Trigonal Sc4Ru from first principles

This crystal was built from Ti4Ru (R-3m; itself a constructed crystal) by replacing Ti by Sc.

r2SCAN: meta-GGA DFT (VASP), gave the structure
PBEsol: plane-wave DFT (VASP), relaxed for itself
PBEsol+SOC: plane-wave DFT (GPAW), at the r2SCAN geometry
RPA@r2SCAN: random-phase approximation (VASP), at the r2SCAN geometry

Computing times, on virtual CPUs of a shared Intel Xeon server
Method | k-points | One run
r2SCAN (VASP) | 11×11×11 | not given
PBEsol (VASP) | 11×11×11 | not given
PBEsol+SOC (GPAW) | 11×11×11 | 5.4 min on 4 CPUs
RPA@r2SCAN (VASP) | n/a | not given
PBEsol+DMFT (w2dynamics) | 10×10×10 | not given
One run is the wall time to compute the 5-atom cell from scratch, at fixed geometry with those k-points, plus any analysis of its bands, orbitals and charges, which differs between methods. The RPA's time for a cell covers about twenty starts of its program, on the primitive cell and several k-meshes, which count as one run. DMFT's k-points and times are for primitive cells, which can have fewer atoms, and one run covers its bands and all the iterations of its loop.

The RPA's numerical error is about 5 meV per atom in a crystal with a clear gap and 15 in one without, or at times three times that, so it doesn't resolve smaller differences. Optical values are for the mean permittivity over polarisations, from direct transitions, broadened by 0.1 eV or more, and lack excitons, local fields and phonons. They have a k-mesh of their own (20×20×20), which can leave them a few per cent off. Free electrons have Gaussian fillings of 0.2 eV here, and an assumed damping of 0.1 eV. In tests on known metals, the reflectance of orange or red light was typically 5 points off, but up to 30 in coloured ones such as copper and gold. In tests on known crystals, the index and extinction at 193 nm were typically 0.1 off, and at times 0.6. The density of states is a broadened average over interpolated bands, and can be 20% or more from the value at the Fermi level itself.

The crystal is trigonal (R-3m). Its primitive cell in extended XYZ format, in Å:
5
Lattice="2.4682 1.425 4.96 -2.4682 1.425 4.96 0 -2.85 4.96" pbc="T T T"
Sc 0 0 2.527
Sc 0 0 12.353
Sc 0 0 5.699
Sc 0 0 9.181
Ru 0 0 0

Property | Method and value
Formation energy (eV/atom) | r2SCAN gives −0.259, PBEsol gives −0.217, RPA@r2SCAN gives −0.194
Volume per atom (Å³) | r2SCAN gives 20.93, PBEsol gives 20.08
Reflectance at 589 nm (%) | r2SCAN gives 47.9, PBEsol gives 49.9
Refractive index at 589 nm | r2SCAN gives 3.39, PBEsol gives 3.58
Extinction coefficient at 193 nm | r2SCAN gives 1.98, PBEsol gives 1.94
Density of states at E_F (states/eV per atom) | r2SCAN gives 1.00, PBEsol gives 1.15, PBEsol+SOC gives 1.14
Highest phonon at Γ (cm⁻¹) | PBEsol gives 272

It has no band gap in r2SCAN, and the states at the Fermi level are mainly Sc d. Dynamical mean-field theory (PBEsol+DMFT in w2dynamics; U = 4.7 eV and J = 0.62 eV on Ru d) describes the paramagnet at 600 K. Such results depend on U and J. The paramagnet is a Fermi liquid. It has a mass enhancement of 1.0 and no large unscreened d moment.

At 0 K, PBEsol finds no imaginary vibration at the zone centre, though the machine-learned potential SevenNet-0 finds it unstable, with imaginary vibration in a supercell of 40 atoms (down to 31i cm⁻¹).